Relaxed structures from a DFT study of CuH adsorbed on Al-terminated θ-CuAl2(001)

They can include metastable forms and reference structures, such as a clean host or a free molecule. Learned potentials proposed many of the starting structures, and made any amorphous part.

A slab (Al64Cu25H), relaxed in rev-vdW-DF2 with the first 48 atoms held:
90
Lattice="12.0884 0 0 0 12.0884 0 0 0 22.5" pbc="T T F"
Al 3.979 0.957 6
Al 10.023 0.957 6
Al 0.957 2.065 6
Al 7.001 2.065 6
Al 5.088 3.979 6
Al 11.132 3.979 6
Al 2.065 5.088 6
Al 8.11 5.088 6
Al 3.979 7.001 6
Al 10.023 7.001 6
Al 0.957 8.11 6
Al 7.001 8.11 6
Al 5.088 10.023 6
Al 11.132 10.023 6
Al 2.065 11.132 6
Al 8.11 11.132 6
Cu 0 0 7.218
Cu 6.044 0 7.218
Cu 3.022 3.022 7.218
Cu 9.066 3.022 7.218
Cu 0 6.044 7.218
Cu 6.044 6.044 7.218
Cu 3.022 9.066 7.218
Cu 9.066 9.066 7.218
Al 2.065 0.957 8.435
Al 8.11 0.957 8.435
Al 5.088 2.065 8.435
Al 11.132 2.065 8.435
Al 0.957 3.979 8.435
Al 7.001 3.979 8.435
Al 3.979 5.088 8.435
Al 10.023 5.088 8.435
Al 2.065 7.001 8.435
Al 8.11 7.001 8.435
Al 5.088 8.11 8.435
Al 11.132 8.11 8.435
Al 0.957 10.023 8.435
Al 7.001 10.023 8.435
Al 3.979 11.132 8.435
Al 10.023 11.132 8.435
Cu 0 0 9.653
Cu 6.044 0 9.653
Cu 3.022 3.022 9.653
Cu 9.066 3.022 9.653
Cu 0 6.044 9.653
Cu 6.044 6.044 9.653
Cu 3.022 9.066 9.653
Cu 9.066 9.066 9.653
Al 3.956 0.93 10.778
Al 10.01 0.954 10.803
Al 0.94 2.057 10.805
Al 7 2.064 10.812
Al 5.115 3.952 10.811
Al 11.161 3.959 10.788
Al 2.087 5.093 10.815
Al 8.153 5.123 10.798
Al 3.978 6.984 10.818
Al 10.044 7.024 10.801
Al 7.01 8.122 10.803
Al 5.11 9.99 10.786
Al 11.134 10.015 10.783
Al 2.053 11.12 10.814
Al 8.108 11.146 10.792
Al 0.931 8.136 10.89
Cu 6.032 0.001 12.092
Cu 3.04 3.006 12.111
Cu 9.061 3.032 12.098
Cu 0.023 6.032 12.116
Cu 6.067 6.021 12.117
Cu 3.039 9.046 12.126
Cu 9.104 9.102 12.173
Cu 12.046 12.027 12.218
Al 2.118 0.989 13.103
Al 5.096 2.077 13.097
Al 11.182 2.133 13.091
Al 0.98 3.951 13.121
Al 6.975 3.956 13.099
Al 10.054 4.966 13.15
Al 4.003 5.066 13.128
Al 2.162 6.903 13.067
Al 8.085 6.954 13.099
Al 5.122 8.086 13.122
Al 6.93 9.978 13.091
Al 4.077 11.132 13.128
Al 9.617 11.508 13.099
Al 7.802 1.257 13.35
Cu 11.348 9.824 13.318
Al 10.678 7.513 13.434
Al 1.554 10.465 13.515
H 11.44 8.658 14.502

A slab (Al64Cu25H), relaxed in rev-vdW-DF2 with the first 48 atoms held:
90
Lattice="12.0884 0 0 0 12.0884 0 0 0 22.5" pbc="T T F"
Al 3.979 0.957 6
Al 10.023 0.957 6
Al 0.957 2.065 6
Al 7.001 2.065 6
Al 5.088 3.979 6
Al 11.132 3.979 6
Al 2.065 5.088 6
Al 8.11 5.088 6
Al 3.979 7.001 6
Al 10.023 7.001 6
Al 0.957 8.11 6
Al 7.001 8.11 6
Al 5.088 10.023 6
Al 11.132 10.023 6
Al 2.065 11.132 6
Al 8.11 11.132 6
Cu 0 0 7.218
Cu 6.044 0 7.218
Cu 3.022 3.022 7.218
Cu 9.066 3.022 7.218
Cu 0 6.044 7.218
Cu 6.044 6.044 7.218
Cu 3.022 9.066 7.218
Cu 9.066 9.066 7.218
Al 2.065 0.957 8.435
Al 8.11 0.957 8.435
Al 5.088 2.065 8.435
Al 11.132 2.065 8.435
Al 0.957 3.979 8.435
Al 7.001 3.979 8.435
Al 3.979 5.088 8.435
Al 10.023 5.088 8.435
Al 2.065 7.001 8.435
Al 8.11 7.001 8.435
Al 5.088 8.11 8.435
Al 11.132 8.11 8.435
Al 0.957 10.023 8.435
Al 7.001 10.023 8.435
Al 3.979 11.132 8.435
Al 10.023 11.132 8.435
Cu 0 0 9.653
Cu 6.044 0 9.653
Cu 3.022 3.022 9.653
Cu 9.066 3.022 9.653
Cu 0 6.044 9.653
Cu 6.044 6.044 9.653
Cu 3.022 9.066 9.653
Cu 9.066 9.066 9.653
Al 10.011 0.942 10.82
Al 3.966 0.957 10.802
Al 7 2.065 10.832
Al 11.148 3.946 10.804
Al 5.095 3.96 10.826
Al 2.071 5.09 10.82
Al 8.126 5.096 10.814
Al 3.965 6.991 10.825
Al 10.024 6.996 10.829
Al 0.952 8.138 10.797
Al 7.011 8.124 10.824
Al 5.114 10.018 10.817
Al 2.071 11.145 10.82
Al 8.123 11.137 10.789
Al 0.961 2.046 10.859
Al 11.131 10.024 10.858
Cu 12.06 12.061 12.011
Cu 6.037 0 12.121
Cu 9.081 2.994 12.136
Cu 0.004 6.03 12.119
Cu 6.039 6.042 12.131
Cu 3.06 9.089 12.127
Cu 2.998 2.997 12.156
Cu 9.123 9.07 12.168
Al 3.885 11.266 13.046
Al 8.193 0.831 13.059
Al 5.106 2.09 13.116
Al 0.874 3.916 13.08
Al 6.972 3.935 13.103
Al 3.904 5.144 13.091
Al 10.003 5.088 13.102
Al 2.068 7.029 13.128
Al 8.153 6.952 13.101
Al 5.19 8.19 13.083
Al 11.286 8.172 13.069
Al 7.056 10.051 13.143
Al 11.112 2.003 13.258
Al 1.074 10.075 13.262
Al 1.946 1.017 13.377
Al 10.065 11.064 13.394
Cu 12.074 12.036 14.436
H 10.803 11.17 15.034

A slab (Al64Cu25H), relaxed in rev-vdW-DF2 with the first 48 atoms held:
90
Lattice="12.0884 0 0 0 12.0884 0 0 0 22.5" pbc="T T F"
Al 3.979 0.957 6
Al 10.023 0.957 6
Al 0.957 2.065 6
Al 7.001 2.065 6
Al 5.088 3.979 6
Al 11.132 3.979 6
Al 2.065 5.088 6
Al 8.11 5.088 6
Al 3.979 7.001 6
Al 10.023 7.001 6
Al 0.957 8.11 6
Al 7.001 8.11 6
Al 5.088 10.023 6
Al 11.132 10.023 6
Al 2.065 11.132 6
Al 8.11 11.132 6
Cu 0 0 7.218
Cu 6.044 0 7.218
Cu 3.022 3.022 7.218
Cu 9.066 3.022 7.218
Cu 0 6.044 7.218
Cu 6.044 6.044 7.218
Cu 3.022 9.066 7.218
Cu 9.066 9.066 7.218
Al 2.065 0.957 8.435
Al 8.11 0.957 8.435
Al 5.088 2.065 8.435
Al 11.132 2.065 8.435
Al 0.957 3.979 8.435
Al 7.001 3.979 8.435
Al 3.979 5.088 8.435
Al 10.023 5.088 8.435
Al 2.065 7.001 8.435
Al 8.11 7.001 8.435
Al 5.088 8.11 8.435
Al 11.132 8.11 8.435
Al 0.957 10.023 8.435
Al 7.001 10.023 8.435
Al 3.979 11.132 8.435
Al 10.023 11.132 8.435
Cu 0 0 9.653
Cu 6.044 0 9.653
Cu 3.022 3.022 9.653
Cu 9.066 3.022 9.653
Cu 0 6.044 9.653
Cu 6.044 6.044 9.653
Cu 3.022 9.066 9.653
Cu 9.066 9.066 9.653
Al 3.978 0.935 10.815
Al 10.056 0.973 10.805
Al 6.985 2.091 10.803
Al 11.161 3.95 10.802
Al 5.076 3.962 10.823
Al 2.049 5.055 10.805
Al 8.11 5.113 10.812
Al 3.942 6.961 10.785
Al 9.997 7 10.812
Al 0.931 8.125 10.803
Al 6.96 8.15 10.806
Al 11.149 10.034 10.822
Al 5.059 10.052 10.83
Al 2.087 11.133 10.813
Al 8.149 11.169 10.785
Al 0.967 2.056 10.963
Cu 6.096 0.005 12.107
Cu 9.047 3.066 12.094
Cu 6.019 6.053 12.119
Cu 12.044 6.063 12.094
Cu 3.017 9.015 12.106
Cu 9.058 9.091 12.118
Cu 0.073 0.023 12.188
Cu 3 2.95 12.189
Al 8.136 0.964 13.104
Al 5.191 2.129 13.087
Al 6.991 4.014 13.132
Al 3.935 5.098 13.108
Al 9.967 5.143 13.092
Al 2.058 6.975 13.104
Al 8.117 6.994 13.099
Al 5.109 8.089 13.094
Al 11.097 8.12 13.131
Al 0.893 9.92 13.087
Al 7.02 9.999 13.094
Al 10.014 11.175 13.108
Al 2.597 0.425 13.25
Al 10.808 1.975 13.312
Al 1.046 4.303 13.312
Al 4.403 10.707 13.428
Cu 1.003 2.02 13.742
H 1.905 1.114 14.749

A slab (Al64Cu25H), relaxed in rev-vdW-DF2 with the first 48 atoms held:
90
Lattice="12.0884 0 0 0 12.0884 0 0 0 22.5" pbc="T T F"
Al 3.979 0.957 6
Al 10.023 0.957 6
Al 0.957 2.065 6
Al 7.001 2.065 6
Al 5.088 3.979 6
Al 11.132 3.979 6
Al 2.065 5.088 6
Al 8.11 5.088 6
Al 3.979 7.001 6
Al 10.023 7.001 6
Al 0.957 8.11 6
Al 7.001 8.11 6
Al 5.088 10.023 6
Al 11.132 10.023 6
Al 2.065 11.132 6
Al 8.11 11.132 6
Cu 0 0 7.218
Cu 6.044 0 7.218
Cu 3.022 3.022 7.218
Cu 9.066 3.022 7.218
Cu 0 6.044 7.218
Cu 6.044 6.044 7.218
Cu 3.022 9.066 7.218
Cu 9.066 9.066 7.218
Al 2.065 0.957 8.435
Al 8.11 0.957 8.435
Al 5.088 2.065 8.435
Al 11.132 2.065 8.435
Al 0.957 3.979 8.435
Al 7.001 3.979 8.435
Al 3.979 5.088 8.435
Al 10.023 5.088 8.435
Al 2.065 7.001 8.435
Al 8.11 7.001 8.435
Al 5.088 8.11 8.435
Al 11.132 8.11 8.435
Al 0.957 10.023 8.435
Al 7.001 10.023 8.435
Al 3.979 11.132 8.435
Al 10.023 11.132 8.435
Cu 0 0 9.653
Cu 6.044 0 9.653
Cu 3.022 3.022 9.653
Cu 9.066 3.022 9.653
Cu 0 6.044 9.653
Cu 6.044 6.044 9.653
Cu 3.022 9.066 9.653
Cu 9.066 9.066 9.653
Al 10.004 0.941 10.81
Al 3.957 0.959 10.818
Al 0.933 2.089 10.81
Al 6.981 2.094 10.809
Al 5.101 3.986 10.819
Al 11.129 3.982 10.815
Al 2.081 5.107 10.81
Al 8.127 5.103 10.82
Al 3.977 6.997 10.799
Al 10.007 6.984 10.82
Al 0.928 8.13 10.809
Al 5.112 9.999 10.832
Al 11.124 10.009 10.819
Al 8.113 11.133 10.799
Al 2.063 11.154 10.818
Al 7.008 8.103 10.906
Cu 6.007 0.042 12.109
Cu 12.065 0.007 12.123
Cu 3.014 3.046 12.123
Cu 9.058 3.006 12.115
Cu 0.016 6.053 12.116
Cu 6.076 6.079 12.146
Cu 9.031 9.034 12.147
Cu 2.981 9.104 12.109
Al 8.123 0.921 13.088
Al 2.061 0.961 13.108
Al 5.116 2.148 13.098
Al 11.154 2.102 13.097
Al 0.919 3.956 13.097
Al 6.994 3.979 13.118
Al 3.967 5.133 13.105
Al 10.033 5.078 13.106
Al 2.101 6.987 13.088
Al 4.93 8.111 13.149
Al 11.131 8.117 13.119
Al 0.874 9.994 13.098
Al 9.978 11.143 13.105
Al 3.909 11.202 13.093
Al 7.001 10.183 13.15
Al 8.2 6.911 13.329
Cu 6.76 8.352 14.643
H 7.855 7.255 15.072

A slab (Al64Cu25H), relaxed in rev-vdW-DF2 with the first 48 atoms held:
90
Lattice="12.0884 0 0 0 12.0884 0 0 0 22.5" pbc="T T F"
Al 3.979 0.957 6
Al 10.023 0.957 6
Al 0.957 2.065 6
Al 7.001 2.065 6
Al 5.088 3.979 6
Al 11.132 3.979 6
Al 2.065 5.088 6
Al 8.11 5.088 6
Al 3.979 7.001 6
Al 10.023 7.001 6
Al 0.957 8.11 6
Al 7.001 8.11 6
Al 5.088 10.023 6
Al 11.132 10.023 6
Al 2.065 11.132 6
Al 8.11 11.132 6
Cu 0 0 7.218
Cu 6.044 0 7.218
Cu 3.022 3.022 7.218
Cu 9.066 3.022 7.218
Cu 0 6.044 7.218
Cu 6.044 6.044 7.218
Cu 3.022 9.066 7.218
Cu 9.066 9.066 7.218
Al 2.065 0.957 8.435
Al 8.11 0.957 8.435
Al 5.088 2.065 8.435
Al 11.132 2.065 8.435
Al 0.957 3.979 8.435
Al 7.001 3.979 8.435
Al 3.979 5.088 8.435
Al 10.023 5.088 8.435
Al 2.065 7.001 8.435
Al 8.11 7.001 8.435
Al 5.088 8.11 8.435
Al 11.132 8.11 8.435
Al 0.957 10.023 8.435
Al 7.001 10.023 8.435
Al 3.979 11.132 8.435
Al 10.023 11.132 8.435
Cu 0 0 9.653
Cu 6.044 0 9.653
Cu 3.022 3.022 9.653
Cu 9.066 3.022 9.653
Cu 0 6.044 9.653
Cu 6.044 6.044 9.653
Cu 3.022 9.066 9.653
Cu 9.066 9.066 9.653
Al 3.963 0.939 10.819
Al 10.02 0.951 10.796
Al 6.973 2.084 10.81
Al 5.081 3.964 10.819
Al 11.155 3.955 10.834
Al 2.069 5.089 10.8
Al 8.107 5.109 10.818
Al 3.961 6.986 10.81
Al 10.002 7.003 10.818
Al 0.937 8.138 10.808
Al 6.98 8.131 10.81
Al 5.088 10.024 10.814
Al 11.145 10.029 10.819
Al 2.083 11.146 10.819
Al 8.124 11.149 10.81
Al 0.962 2.058 10.905
Cu 0.033 0.029 12.146
Cu 6.062 0.006 12.116
Cu 2.987 2.991 12.146
Cu 9.026 3.057 12.108
Cu 6.024 6.049 12.124
Cu 12.052 6.083 12.108
Cu 3.018 9.048 12.116
Cu 9.061 9.086 12.123
Al 8.146 0.943 13.092
Al 5.087 2.069 13.118
Al 6.92 3.946 13.099
Al 3.936 5.101 13.104
Al 9.957 5.153 13.097
Al 2.078 6.964 13.087
Al 8.109 7.001 13.108
Al 5.116 8.146 13.096
Al 11.162 8.188 13.1
Al 0.953 10.018 13.118
Al 6.969 10 13.099
Al 3.986 11.125 13.1
Al 10.008 11.174 13.108
Al 10.968 2.051 13.154
Al 0.952 4.134 13.151
Al 2.153 0.87 13.33
Cu 0.708 2.309 14.648
H 1.81 1.215 15.074
